Relaxed structures: C2 Ni5Ge3(100) on Pm-3m TmMg(110)

3 cells of Ni5Ge3(100) on 6 of TmMg(110), with [010] along [1-11]; the film is strained by −2.8% and −2.9% in the plane and +3.4% along its normal. The learned potential PET-MAD placed the film on the substrate, for up to three pairs of terminations. DFT then relaxed up to 6 Å on each side of the interface, with the rest of the substrate held and the rest of the film rigid, and the same atoms of each slab alone.

The strained slab of C2 Ni5Ge3(100) alone (54 Ge and 90 Ni atoms), relaxed in r2SCAN+rVV10:
144
Lattice="3.7361 5.2836 0 -14.9444 10.5673 0 0 0 26.88" pbc="T T F"
Ni -0.323 1.126 6.936
Ni -5.298 4.652 6.941
Ni -0.881 5.614 6.942
Ni -10.278 8.174 6.942
Ni -5.862 9.145 6.936
Ni -10.845 12.66 6.943
Ge 1.4 5.299 7.21
Ge -0.511 7.882 7.199
Ge -3.579 8.825 7.207
Ge -5.487 11.409 7.205
Ge -8.56 12.35 7.205
Ge -10.473 14.929 7.201
Ni 0.033 3.428 7.499
Ni -2.923 4.491 7.5
Ni -4.955 6.96 7.501
Ni -7.901 8.02 7.499
Ni -9.923 10.477 7.5
Ni -12.896 11.546 7.501
Ni -2.035 2.263 8.195
Ni -7.015 5.788 8.196
Ni -2.549 6.846 8.166
Ni -11.999 9.316 8.187
Ni -7.522 10.372 8.175
Ni -12.507 13.892 8.174
Ge 0.677 1.975 9.147
Ge -4.304 5.493 9.137
Ni 2.875 5.543 9.122
Ni -0.284 6.444 9.13
Ge -9.283 9.016 9.142
Ni -2.112 9.062 9.123
Ni -5.255 9.957 9.128
Ge -11.31 11.442 9.146
Ni -7.1 12.595 9.124
Ni -10.237 13.487 9.13
Ge -1.347 4.395 9.151
Ge -6.332 7.918 9.157
Ni -3.366 3.433 9.989
Ni 0.912 4.216 9.973
Ni -8.353 6.951 9.987
Ni -4.071 7.731 9.974
Ni -13.328 10.479 9.988
Ni -9.052 11.255 9.975
Ge 1.45 6.724 10.639
Ge -3.529 10.248 10.642
Ge -8.511 13.773 10.645
Ge -1.852 7.355 10.658
Ge -6.829 10.88 10.652
Ge -11.812 14.401 10.656
Ni -0.046 1.077 11.348
Ni -5.027 4.601 11.345
Ni -0.75 5.37 11.349
Ni -10.008 8.123 11.348
Ni -5.731 8.894 11.349
Ni -10.714 12.415 11.347
Ge 0.266 3.272 12.041
Ge -4.715 6.795 12.043
Ge -9.696 10.317 12.042
Ge -2.713 4.343 12.067
Ge -7.694 7.865 12.066
Ge -12.676 11.388 12.068
Ni 1.651 5.063 12.296
Ni -0.213 7.726 12.295
Ni -3.331 8.585 12.296
Ni -5.194 11.249 12.295
Ni -8.312 12.108 12.296
Ni -10.176 14.771 12.295
Ni -1.599 2.094 13
Ni -6.58 5.616 13
Ni -2.215 6.49 13.023
Ni -11.561 9.139 13
Ni -7.196 10.012 13.023
Ni -12.177 13.535 13.023
Ni 0.748 1.744 13.73
Ni -1.078 4.396 13.724
Ni -4.234 5.266 13.73
Ni -6.059 7.919 13.724
Ni -9.215 8.789 13.73
Ni -11.041 11.441 13.724
Ge 3.251 5.131 13.981
Ge 0.279 6.207 13.98
Ge -1.731 8.653 13.981
Ge -4.703 9.729 13.98
Ge -6.712 12.176 13.981
Ge -9.684 13.252 13.98
Ni -3.107 3.133 14.693
Ni 1.293 4.065 14.706
Ni -8.088 6.655 14.693
Ni -3.688 7.588 14.706
Ni -13.07 10.178 14.693
Ni -8.67 11.11 14.706
Ge -0.87 2.783 15.377
Ge -2.622 5.585 15.375
Ge -5.851 6.306 15.377
Ge -7.603 9.107 15.375
Ge -10.833 9.828 15.377
Ge -12.585 12.63 15.375
Ni 0.211 0.782 16.045
Ni -4.771 4.304 16.045
Ni -0.375 5.242 16.044
Ni -9.752 7.827 16.045
Ni -5.356 8.764 16.044
Ni -10.337 12.287 16.044
Ge 1.949 4.943 16.813
Ge 0.018 7.498 16.802
Ge -3.033 8.465 16.813
Ge -4.963 11.02 16.802
Ge -8.014 11.988 16.813
Ge -9.945 14.542 16.802
Ni 0.641 3.029 17.152
Ni -2.349 4.081 17.154
Ni -4.34 6.552 17.152
Ni -7.331 7.604 17.154
Ni -9.322 10.074 17.152
Ni -12.312 11.126 17.154
Ni -1.455 1.845 17.568
Ni -6.436 5.368 17.568
Ni -1.93 6.454 17.569
Ni -11.418 8.89 17.568
Ni -6.912 9.977 17.569
Ni -11.893 13.499 17.569
Ni 3.666 5.274 18.435
Ni 0.279 5.779 18.435
Ni -1.316 8.796 18.435
Ni -4.703 9.301 18.435
Ni -6.297 12.319 18.435
Ni -9.684 12.823 18.435
Ge -0.758 3.803 19.017
Ge -3.542 5.151 19.02
Ge -5.739 7.326 19.017
Ge -8.523 8.673 19.02
Ge -10.721 10.848 19.017
Ge -13.505 12.196 19.02
Ni -2.856 2.864 19.369
Ni 1.627 3.922 19.36
Ni -7.838 6.387 19.369
Ni -3.354 7.445 19.36
Ni -12.819 9.909 19.369
Ni -8.336 10.967 19.36
Ge 2.068 6.219 19.924
Ge -1.14 6.971 19.933
Ge -2.913 9.741 19.924
Ge -6.122 10.494 19.933
Ge -7.895 13.264 19.924
Ge -11.103 14.016 19.933

The interface (54 Ge, 30 Mg, 90 Ni and 30 Tm atoms), relaxed in r2SCAN+rVV10:
204
Lattice="3.7361 5.2836 0 -14.9444 10.5673 0 0 0 40.32" pbc="T T F"
Mg -1.869 2.632 7.039
Mg -9.342 7.916 7.039
Mg -5.606 7.916 7.039
Mg -1.869 7.916 7.039
Mg -13.078 13.199 7.039
Mg -9.342 13.199 7.039
Tm -3.737 5.273 7.19
Tm -0.001 5.273 7.19
Tm -11.209 10.557 7.19
Tm -7.473 10.557 7.19
Tm -3.737 10.557 7.19
Tm -11.209 15.841 7.19
Tm -0.005 2.64 9.733
Tm -7.477 7.924 9.733
Tm -3.741 7.924 9.733
Tm -0.005 7.924 9.733
Tm -11.213 13.207 9.733
Tm -7.477 13.207 9.733
Mg -5.604 5.284 9.815
Mg -1.868 5.284 9.815
Mg 1.868 5.284 9.815
Mg -13.076 10.567 9.815
Mg -9.34 10.567 9.815
Mg -5.604 10.567 9.815
Tm 0 0 12.471
Mg -1.868 2.642 12.471
Mg 1.868 2.642 12.471
Tm -7.472 5.284 12.471
Tm -3.736 5.284 12.471
Tm 0 5.284 12.471
Mg -9.34 7.925 12.471
Mg -5.604 7.925 12.471
Mg -1.868 7.925 12.471
Tm -11.208 10.567 12.471
Tm -7.472 10.567 12.471
Mg -9.34 13.209 12.471
Mg 1.836 5.391 14.938
Tm -3.837 7.896 14.944
Tm -3.582 2.772 15.135
Tm -7.428 7.967 15.084
Mg -12.924 10.561 15.114
Tm -7.612 13.049 15.125
Tm -11.278 13.289 15.075
Mg -1.797 5.492 15.152
Tm 0.008 2.784 15.269
Mg -5.647 5.236 15.305
Mg -5.503 10.564 15.34
Mg -9.586 10.477 15.385
Mg -2.08 7.992 17.34
Tm -0.035 0.215 17.385
Mg -9.37 7.673 17.551
Mg -5.353 7.83 17.736
Tm 0.273 5.665 17.753
Mg -9.611 12.866 17.784
Tm -3.54 5.185 17.999
Tm -7.506 10.192 17.977
Mg -12.877 13.266 18.117
Tm -7.292 5.297 18.237
Mg -1.305 2.739 18.793
Tm -11.274 9.886 18.759
Ge -0.636 7.997 19.426
Ni -3.173 8.258 19.724
Ge -5.722 11.587 19.687
Ge -10.644 14.94 19.667
Ni 1.885 4.919 19.792
Ni -8.088 12.06 19.833
Ni -7.579 7.852 19.868
Ni -5.32 4.734 20.168
Ge -5.441 8.753 20.261
Ni -12.696 11.366 20.274
Ni -2.708 4.201 20.351
Ge -0.554 5.172 20.409
Ge -10.452 12.251 20.401
Ni -0.172 1.19 20.585
Ni -10.026 8.278 20.72
Ge 1.381 2.901 20.845
Ge -3.643 6.287 20.836
Ge -8.496 9.955 20.776
Ni 0.883 6.974 20.915
Ni -4.067 10.505 20.989
Ni -9.047 14.049 21.031
Ni -5.931 6.699 21.618
Ni -1.536 7.78 21.704
Ni -1.001 3.187 21.803
Ni -10.957 10.275 21.752
Ni -6.575 11.315 21.868
Ni -11.557 14.833 21.87
Ni -3.984 8.172 22.222
Ni -6.805 8.899 22.238
Ni 0.934 4.663 22.281
Ni -8.997 11.698 22.293
Ni -1.879 5.403 22.384
Ge -8.276 7.114 22.426
Ni -11.831 12.45 22.376
Ge -13.306 10.626 22.548
Ge -3.354 3.573 22.58
Ge -6.166 4.566 22.589
Ge -1.296 1.062 22.683
Ge -11.237 8.128 22.735
Ni -9.217 9.28 23.224
Ni 0.711 2.219 23.276
Ni -4.271 5.784 23.298
Ni 0.042 6.71 23.39
Ni -4.904 10.243 23.392
Ni -9.903 13.748 23.42
Ge -2.192 7.028 24.022
Ge -5.436 7.713 23.985
Ge -7.158 10.477 24.033
Ge -10.42 11.193 24.045
Ge -0.468 4.144 24.051
Ge -12.148 14.048 24.063
Ni -2.702 4.531 24.71
Ni 1.676 5.455 24.735
Ni -7.671 8.031 24.657
Ni -3.282 8.984 24.686
Ni -12.661 11.566 24.701
Ni -8.276 12.48 24.74
Ge -0.064 1.259 25.413
Ge -3.044 2.334 25.437
Ge -5.045 4.782 25.413
Ge -8.025 5.856 25.437
Ge -10.027 8.304 25.413
Ge -13.007 9.379 25.437
Ni 1.176 3.154 25.675
Ni -0.673 5.806 25.675
Ni -3.805 6.676 25.675
Ni -5.654 9.329 25.675
Ni -8.787 10.198 25.675
Ni -10.636 12.851 25.675
Ni -1.171 3.507 26.402
Ni -6.153 7.03 26.402
Ni -1.785 7.906 26.38
Ni -11.134 10.552 26.402
Ni -6.766 11.429 26.38
Ni -11.748 14.951 26.38
Ni -1.652 1.196 27.11
Ni -3.524 3.881 27.104
Ni -6.633 4.718 27.11
Ni -8.505 7.403 27.104
Ni -11.615 8.241 27.11
Ni -13.487 10.926 27.104
Ge 0.707 4.684 27.36
Ge -2.269 5.763 27.36
Ge -4.274 8.207 27.36
Ge -7.251 9.286 27.36
Ge -9.255 11.729 27.36
Ge -12.232 12.808 27.36
Ni 0.373 2.504 28.122
Ni -4.608 6.027 28.122
Ni -0.287 6.864 28.066
Ni -9.59 9.549 28.122
Ni -5.269 10.387 28.066
Ni -10.25 13.909 28.066
Ge -1.89 2.86 28.739
Ge 3.567 5.324 28.717
Ge -6.871 6.382 28.739
Ge -1.415 8.847 28.717
Ge -11.853 9.905 28.739
Ge -6.396 12.369 28.717
Ni 1.314 5.529 29.398
Ni -3.667 9.052 29.398
Ni -8.649 12.574 29.398
Ni -3.081 4.742 29.547
Ni -8.062 8.264 29.547
Ni -13.044 11.787 29.547
Ge -0.995 5.925 30.074
Ge -5.977 9.447 30.074
Ge -10.958 12.97 30.074
Ge 0.992 3.376 30.303
Ge -3.989 6.898 30.303
Ge -8.971 10.421 30.303
Ni -0.592 1.603 30.459
Ni -5.574 5.125 30.459
Ni -10.555 8.648 30.459
Ni -3.212 2.332 30.569
Ni -8.193 5.854 30.569
Ni -13.175 9.377 30.569
Ni 3.015 4.524 30.91
Ni -1.966 8.046 30.91
Ni -6.948 11.569 30.91
Ni -1.318 3.822 31.05
Ni -6.299 7.345 31.05
Ni -11.281 10.867 31.05
Ni 0.633 5.284 31.835
Ni -4.348 8.806 31.835
Ni -9.33 12.329 31.835
Ni -2.364 5.809 31.893
Ni -7.345 9.331 31.893
Ni -12.326 12.854 31.893
Ge -3.903 4.127 32.029
Ge -8.884 7.649 32.029
Ge -13.866 11.172 32.029
Ni 0.294 2.793 32.547
Ni -4.688 6.315 32.547
Ni -9.669 9.838 32.547
Ge -1.887 1.902 32.568
Ge -6.869 5.425 32.568
Ge -11.85 8.947 32.568
Ni -0.563 7.274 32.774
Ni -5.544 10.796 32.774
Ni -10.525 14.319 32.774
Ge 2.148 4.133 33.225
Ge -2.834 7.655 33.225
Ge -7.815 11.177 33.225

The strained slab of C2 Ni5Ge3(100) alone (54 Ge and 90 Ni atoms), relaxed in r2SCAN+rVV10:
144
Lattice="3.7361 5.2836 0 -14.9444 10.5673 0 0 0 26.88" pbc="T T F"
Ge -0.724 8.198 6.586
Ge -5.705 11.72 6.586
Ge -10.687 15.243 6.586
Ni 1.986 5.072 7.107
Ni -2.995 8.595 7.107
Ni -7.977 12.117 7.107
Ni -2.583 4.219 7.298
Ge -0.401 5.126 7.314
Ni -7.565 7.741 7.298
Ge -5.383 8.649 7.314
Ni -12.546 11.264 7.298
Ge -10.364 12.171 7.314
Ge 1.624 2.897 7.717
Ge -3.358 6.419 7.717
Ge -8.339 9.941 7.717
Ni 0.097 1.224 7.971
Ni -4.885 4.747 7.971
Ni 0.796 7.049 8.016
Ni -9.866 8.269 7.971
Ni -4.185 10.571 8.016
Ni -9.167 14.093 8.016
Ni -0.987 3.205 8.796
Ni -5.969 6.727 8.796
Ni -10.95 10.25 8.796
Ni -1.595 7.786 8.902
Ni -6.576 11.309 8.902
Ni -11.558 14.831 8.902
Ni 0.951 4.632 9.32
Ni -4.031 8.154 9.32
Ni -9.012 11.677 9.32
Ni -1.769 5.413 9.373
Ni -6.751 8.935 9.373
Ni -11.732 12.458 9.373
Ge -3.329 3.639 9.543
Ge -8.31 7.161 9.543
Ge -13.292 10.684 9.543
Ge -1.334 1.103 9.752
Ge -6.315 4.625 9.752
Ge -11.297 8.148 9.752
Ni 0.735 2.272 10.319
Ni -4.246 5.794 10.319
Ni -9.228 9.316 10.319
Ni 0.073 6.759 10.436
Ni -4.908 10.281 10.436
Ni -9.889 13.804 10.436
Ge -0.464 4.162 11.092
Ge -2.185 6.99 11.094
Ge -5.446 7.684 11.092
Ge -7.167 10.512 11.094
Ge -10.427 11.207 11.092
Ge -12.148 14.035 11.094
Ni -2.702 4.52 11.726
Ni -7.684 8.042 11.726
Ni -12.665 11.564 11.726
Ni 1.683 5.452 11.771
Ni -3.299 8.974 11.771
Ni -8.28 12.497 11.771
Ge -0.067 1.265 12.463
Ge -3.047 2.339 12.487
Ge -5.048 4.787 12.463
Ge -8.028 5.862 12.487
Ge -10.03 8.309 12.463
Ge -13.01 9.384 12.487
Ni 1.174 3.159 12.725
Ni -0.676 5.812 12.725
Ni -3.808 6.681 12.725
Ni -5.657 9.335 12.725
Ni -8.789 10.204 12.725
Ni -10.639 12.857 12.725
Ni -1.788 7.912 13.43
Ni -6.769 11.434 13.43
Ni -11.751 14.957 13.43
Ni -1.174 3.513 13.452
Ni -6.156 7.035 13.452
Ni -11.137 10.558 13.452
Ni -1.655 1.202 14.159
Ni -3.527 3.887 14.154
Ni -6.636 4.724 14.159
Ni -8.508 7.409 14.154
Ni -11.618 8.246 14.159
Ni -13.49 10.931 14.154
Ge 0.705 4.69 14.41
Ge -2.272 5.769 14.41
Ge -4.277 8.213 14.41
Ge -7.253 9.292 14.41
Ge -9.258 11.735 14.41
Ge -12.235 12.814 14.41
Ni -0.29 6.87 15.116
Ni -5.272 10.392 15.116
Ni -10.253 13.915 15.116
Ni 0.37 2.51 15.172
Ni -4.611 6.032 15.172
Ni -9.593 9.555 15.172
Ge -1.893 2.865 15.789
Ge 3.564 5.33 15.767
Ge -6.874 6.388 15.789
Ge -1.418 8.852 15.767
Ge -11.856 9.91 15.789
Ge -6.399 12.375 15.767
Ni 1.311 5.535 16.447
Ni -3.67 9.057 16.447
Ni -8.652 12.58 16.447
Ni -3.084 4.747 16.597
Ni -8.065 8.27 16.597
Ni -13.046 11.792 16.597
Ge -0.998 5.931 17.123
Ge -5.979 9.453 17.123
Ge -10.961 12.975 17.123
Ge 0.989 3.382 17.353
Ge -3.992 6.904 17.353
Ge -8.974 10.426 17.353
Ni -0.595 1.608 17.509
Ni -5.577 5.131 17.509
Ni -10.558 8.653 17.509
Ni -3.215 2.338 17.619
Ni -8.196 5.86 17.619
Ni -13.178 9.383 17.619
Ni 3.012 4.529 17.96
Ni -1.969 8.052 17.96
Ni -6.951 11.574 17.96
Ni -1.321 3.828 18.099
Ni -6.302 7.351 18.099
Ni -11.284 10.873 18.099
Ni 0.63 5.29 18.885
Ni -2.366 5.814 18.943
Ni -4.351 8.812 18.885
Ni -7.348 9.337 18.943
Ni -9.333 12.334 18.885
Ni -12.329 12.859 18.943
Ge -3.906 4.133 19.079
Ge -8.887 7.655 19.079
Ge -13.869 11.177 19.079
Ge -1.89 1.908 19.618
Ni 0.291 2.798 19.597
Ge -6.872 5.43 19.618
Ni -4.69 6.321 19.597
Ge -11.853 8.953 19.618
Ni -9.672 9.843 19.597
Ni -0.565 7.279 19.824
Ni -5.547 10.802 19.824
Ni -10.528 14.324 19.824
Ge 2.145 4.138 20.275
Ge -2.836 7.66 20.275
Ge -7.818 11.183 20.275

The interface (54 Ge, 30 Mg, 90 Ni and 30 Tm atoms), relaxed in r2SCAN+rVV10:
204
Lattice="3.7361 5.2836 0 -14.9444 10.5673 0 0 0 40.32" pbc="T T F"
Mg -1.869 2.632 7.291
Mg -9.342 7.916 7.291
Mg -5.606 7.916 7.291
Mg -1.869 7.916 7.291
Mg -13.078 13.199 7.291
Mg -9.342 13.199 7.291
Tm -3.737 5.273 7.441
Tm -0.001 5.273 7.441
Tm -11.209 10.557 7.441
Tm -7.473 10.557 7.441
Tm -3.737 10.557 7.441
Tm -11.209 15.841 7.441
Tm -0.005 2.64 9.985
Tm -7.477 7.924 9.985
Tm -3.741 7.924 9.985
Tm -0.005 7.924 9.985
Tm -11.213 13.207 9.985
Tm -7.477 13.207 9.985
Mg -5.604 5.284 10.066
Mg -1.868 5.284 10.066
Mg 1.868 5.284 10.066
Mg -13.076 10.567 10.066
Mg -9.34 10.567 10.066
Mg -5.604 10.567 10.066
Tm 0 0 12.722
Mg -1.868 2.642 12.722
Mg 1.868 2.642 12.722
Tm -7.472 5.284 12.722
Tm -3.736 5.284 12.722
Tm 0 5.284 12.722
Mg -9.34 7.925 12.722
Mg -5.604 7.925 12.722
Mg -1.868 7.925 12.722
Tm -11.208 10.567 12.722
Tm -7.472 10.567 12.722
Mg -9.34 13.209 12.722
Mg -5.56 5.282 15.245
Mg -1.875 5.225 15.29
Tm -7.281 8.023 15.325
Tm -11.413 13.04 15.343
Tm -0.118 2.551 15.357
Mg 1.733 5.204 15.419
Tm -0.075 7.872 15.383
Tm -11.08 8.044 15.355
Tm -3.718 7.953 15.409
Mg -5.505 10.703 15.413
Mg -13.235 10.414 15.586
Mg -9.217 10.653 15.622
Mg -9.517 12.977 17.792
Tm -3.691 5.307 17.859
Tm -7.181 5.5 17.937
Mg -8.815 8.33 17.9
Mg -1.971 2.386 18.033
Mg -13.398 12.742 18.071
Tm 3.358 4.806 18.156
Tm -0.282 5.093 18.165
Mg -1.982 7.957 18.155
Tm -7.117 11.106 18.242
Mg -5.482 8.231 18.317
Tm -11.321 10.354 18.48
Ge -5.363 4.717 19.994
Ge 0.023 7.3 20.015
Ge -10.399 8.124 20.033
Ge -9.837 14.298 20.047
Ge -0.354 1.454 20.093
Ge -5.063 10.595 20.116
Ni -2.952 4.292 20.296
Ni 1.333 5.344 20.31
Ni -7.986 7.711 20.319
Ni -3.695 8.676 20.306
Ni -8.753 12.192 20.291
Ni -13.047 11.394 20.47
Ge -2.802 6.537 20.616
Ge 2.157 3.122 20.682
Ge -8.011 9.977 20.779
Ge -0.639 4.315 21.124
Ge -5.681 7.702 21.194
Ge -10.711 11.408 21.186
Ni -6.882 5.763 21.421
Ni -11.767 9.406 21.433
Ni -1.881 2.427 21.526
Ni -11.39 15.337 21.49
Ni -1.459 8.205 21.552
Ni -6.549 11.63 21.556
Ni -4.561 5.281 22.194
Ni 0.411 1.839 22.306
Ni -9.549 8.746 22.252
Ni 0.01 6.33 22.387
Ni -4.997 9.755 22.414
Ni -9.96 13.394 22.356
Ni -3.795 7.556 22.626
Ni 1.162 4.13 22.68
Ni -2.198 5.311 22.705
Ni -8.909 11.127 22.735
Ni -7.211 8.782 22.756
Ni -12.184 12.425 22.761
Ge -8.408 6.772 23.034
Ge -13.353 10.389 23.041
Ge -3.436 3.34 23.113
Ge 2.272 6.089 23.193
Ge -2.713 9.56 23.177
Ge -7.725 13.085 23.167
Ni -1.062 3.143 23.817
Ni -6.029 6.616 23.757
Ni -11.034 10.134 23.793
Ni -1.619 7.478 23.922
Ni -6.619 10.993 23.922
Ni -11.551 14.576 23.902
Ge 1.147 2.681 24.526
Ge -0.612 5.467 24.53
Ge -3.829 6.18 24.499
Ge -8.826 9.669 24.526
Ge -10.575 12.515 24.523
Ge -5.625 8.973 24.551
Ni -2.751 4.205 25.221
Ni 1.628 5.096 25.225
Ni -7.739 7.69 25.181
Ni -3.366 8.618 25.212
Ni -12.719 11.247 25.19
Ni -8.342 12.138 25.226
Ge -1.731 2.041 25.918
Ge -6.713 5.563 25.918
Ge -0.97 8.395 25.942
Ge -11.694 9.086 25.918
Ge -5.951 11.918 25.942
Ge -10.933 15.44 25.942
Ni -0.358 3.841 26.18
Ni -2.222 6.505 26.18
Ni -5.34 7.364 26.18
Ni -7.204 10.027 26.18
Ni -10.321 10.886 26.18
Ni -12.185 13.55 26.18
Ni 0.758 1.746 26.907
Ni -4.224 5.268 26.907
Ni 0.128 6.156 26.885
Ni -9.205 8.791 26.907
Ni -4.853 9.678 26.885
Ni -9.835 13.201 26.885
Ni -3.087 3.175 27.609
Ni 2.475 5.806 27.614
Ni -8.069 6.697 27.609
Ni -2.507 9.328 27.614
Ni -13.05 10.22 27.609
Ni -7.488 12.851 27.614
Ge 1.241 3.91 27.865
Ge -1.731 4.985 27.865
Ge -3.74 7.432 27.865
Ge -6.712 8.508 27.865
Ge -8.722 10.954 27.865
Ge -11.693 12.03 27.865
Ni -0.712 2.884 28.567
Ni -5.693 6.407 28.567
Ni -1.415 7.183 28.551
Ni -10.675 9.929 28.567
Ni -6.396 10.705 28.551
Ni -11.377 14.228 28.551
Ge 0.39 0.897 29.24
Ge -4.592 4.419 29.24
Ge 0.815 6.779 29.235
Ge -9.573 7.941 29.24
Ge -4.167 10.301 29.235
Ge -9.148 13.824 29.235
Ni -2.363 4.064 29.95
Ni 1.904 4.806 29.954
Ni -7.344 7.586 29.95
Ni -3.078 8.329 29.954
Ni -12.326 11.108 29.95
Ni -8.059 11.851 29.954
Ni -1.232 1.816 30.764
Ge -0.102 3.829 30.776
Ni -6.214 5.338 30.764
Ge -2.109 6.274 30.762
Ge -5.084 7.352 30.776
Ni -0.576 7.996 30.761
Ni -11.195 8.861 30.764
Ge -7.091 9.796 30.762
Ge -10.065 10.874 30.776
Ni -5.557 11.518 30.761
Ge -12.072 13.319 30.762
Ni -10.539 15.041 30.761
Ni -3.923 4.953 31.694
Ni 0.542 5.969 31.707
Ni -8.905 8.476 31.694
Ni -4.439 9.491 31.707
Ni -13.886 11.998 31.694
Ni -9.421 13.014 31.707
Ni 1.489 3.746 32.43
Ni -1.516 4.822 32.433
Ni -3.493 7.269 32.43
Ni -6.498 8.344 32.433
Ni -8.474 10.791 32.43
Ni -11.479 11.867 32.433
Ge -2.887 2.956 32.676
Ge 2.77 5.679 32.683
Ge -7.869 6.479 32.676
Ge -2.211 9.201 32.683
Ge -12.85 10.001 32.676
Ge -7.193 12.724 32.683
Ni -0.594 2.663 32.956
Ni -5.576 6.185 32.956
Ni -1.159 7.141 32.96
Ni -10.557 9.707 32.956
Ni -6.14 10.664 32.96
Ni -11.122 14.186 32.96

The strained slab of C2 Ni5Ge3(100) alone (54 Ge and 90 Ni atoms), relaxed in r2SCAN+rVV10:
144
Lattice="3.7361 5.2836 0 -14.9444 10.5673 0 0 0 26.88" pbc="T T F"
Ge -0.362 1.17 6.912
Ge -5.343 4.692 6.912
Ge 0.119 7.229 6.937
Ge -10.324 8.215 6.912
Ge -4.862 10.751 6.937
Ge -9.844 14.273 6.937
Ni 1.334 5.314 7.492
Ni -3.647 8.836 7.492
Ni -8.629 12.359 7.492
Ni -3.148 4.247 7.562
Ni -8.13 7.77 7.562
Ni -13.111 11.292 7.562
Ge 2.026 3.037 7.678
Ge -2.955 6.56 7.678
Ge -7.937 10.082 7.678
Ge -0.743 4.362 7.937
Ge -5.725 7.885 7.937
Ge -10.706 11.407 7.937
Ni -1.785 2.364 8.423
Ni -6.767 5.887 8.423
Ni -11.748 9.409 8.423
Ni -1.456 8.168 8.49
Ni -6.438 11.691 8.49
Ni -11.419 15.213 8.49
Ni 0.424 1.751 9.289
Ni -4.557 5.274 9.289
Ni 0.007 6.326 9.346
Ni -9.539 8.796 9.289
Ni -4.975 9.849 9.346
Ni -9.956 13.371 9.346
Ni 1.036 4.089 9.656
Ni -2.181 5.303 9.697
Ni -3.945 7.612 9.656
Ni -7.162 8.825 9.697
Ni -8.927 11.134 9.656
Ni -12.144 12.348 9.697
Ge -3.393 3.286 10.018
Ge -8.375 6.808 10.018
Ge -13.356 10.331 10.018
Ge 2.258 6.03 10.116
Ge -2.724 9.553 10.116
Ge -7.705 13.075 10.116
Ni -1.059 3.077 10.784
Ni -6.041 6.599 10.784
Ni -11.022 10.121 10.784
Ni -1.628 7.476 10.878
Ni -6.609 10.999 10.878
Ni -11.591 14.521 10.878
Ge 1.16 2.66 11.486
Ge -0.617 5.447 11.49
Ge -3.822 6.183 11.486
Ge -5.599 8.969 11.49
Ge -8.803 9.705 11.486
Ge -10.58 12.491 11.49
Ni -2.758 4.193 12.149
Ni -7.74 7.716 12.149
Ni -12.721 11.238 12.149
Ni 1.623 5.102 12.182
Ni -3.359 8.624 12.182
Ni -8.34 12.147 12.182
Ge -1.73 2.041 12.887
Ge -6.711 5.564 12.887
Ge -0.969 8.396 12.91
Ge -11.693 9.086 12.887
Ge -5.95 11.918 12.91
Ge -10.932 15.441 12.91
Ni -0.357 3.842 13.149
Ni -2.221 6.505 13.148
Ni -5.339 7.364 13.149
Ni -7.202 10.028 13.148
Ni -10.32 10.887 13.149
Ni -12.184 13.55 13.148
Ni 0.759 1.747 13.876
Ni -4.223 5.269 13.876
Ni 0.13 6.157 13.854
Ni -9.204 8.791 13.876
Ni -4.852 9.679 13.854
Ni -9.833 13.201 13.854
Ni -3.086 3.175 14.578
Ni 2.476 5.807 14.583
Ni -8.068 6.698 14.578
Ni -2.506 9.329 14.583
Ni -13.049 10.22 14.578
Ni -7.487 12.851 14.583
Ge 1.243 3.91 14.834
Ge -1.729 4.986 14.834
Ge -3.739 7.433 14.834
Ge -6.711 8.508 14.834
Ge -8.72 10.955 14.834
Ge -11.692 12.031 14.834
Ni -0.711 2.885 15.536
Ni -5.692 6.407 15.536
Ni -1.414 7.183 15.52
Ni -10.674 9.93 15.536
Ni -6.395 10.706 15.52
Ni -11.376 14.228 15.52
Ge 0.391 0.897 16.208
Ge -4.591 4.42 16.208
Ge 0.816 6.78 16.203
Ge -9.572 7.942 16.208
Ge -4.165 10.302 16.203
Ge -9.147 13.824 16.203
Ni -2.362 4.064 16.919
Ni 1.905 4.807 16.922
Ni -7.343 7.587 16.919
Ni -3.076 8.329 16.922
Ni -12.325 11.109 16.919
Ni -8.058 11.851 16.922
Ni -1.231 1.816 17.732
Ge -0.101 3.83 17.745
Ni -6.213 5.339 17.732
Ge -2.108 6.275 17.73
Ge -5.083 7.352 17.745
Ni -0.575 7.996 17.729
Ni -11.194 8.861 17.732
Ge -7.09 9.797 17.73
Ge -10.064 10.875 17.745
Ni -5.556 11.519 17.729
Ge -12.071 13.319 17.73
Ni -10.538 15.041 17.729
Ni -3.922 4.954 18.663
Ni 0.544 5.97 18.676
Ni -8.904 8.476 18.663
Ni -4.438 9.492 18.676
Ni -13.885 11.998 18.663
Ni -9.419 13.014 18.676
Ni 1.49 3.747 19.399
Ni -1.515 4.822 19.402
Ni -3.492 7.269 19.399
Ni -6.497 8.345 19.402
Ni -8.473 10.792 19.399
Ni -11.478 11.867 19.402
Ge -2.886 2.957 19.645
Ge -7.868 6.479 19.645
Ge -12.849 10.002 19.645
Ge 2.771 5.68 19.651
Ge -2.21 9.202 19.651
Ge -7.192 12.725 19.651
Ni -0.593 2.663 19.925
Ni -5.575 6.186 19.925
Ni -1.158 7.142 19.929
Ni -10.556 9.708 19.925
Ni -6.139 10.664 19.929
Ni -11.121 14.187 19.929
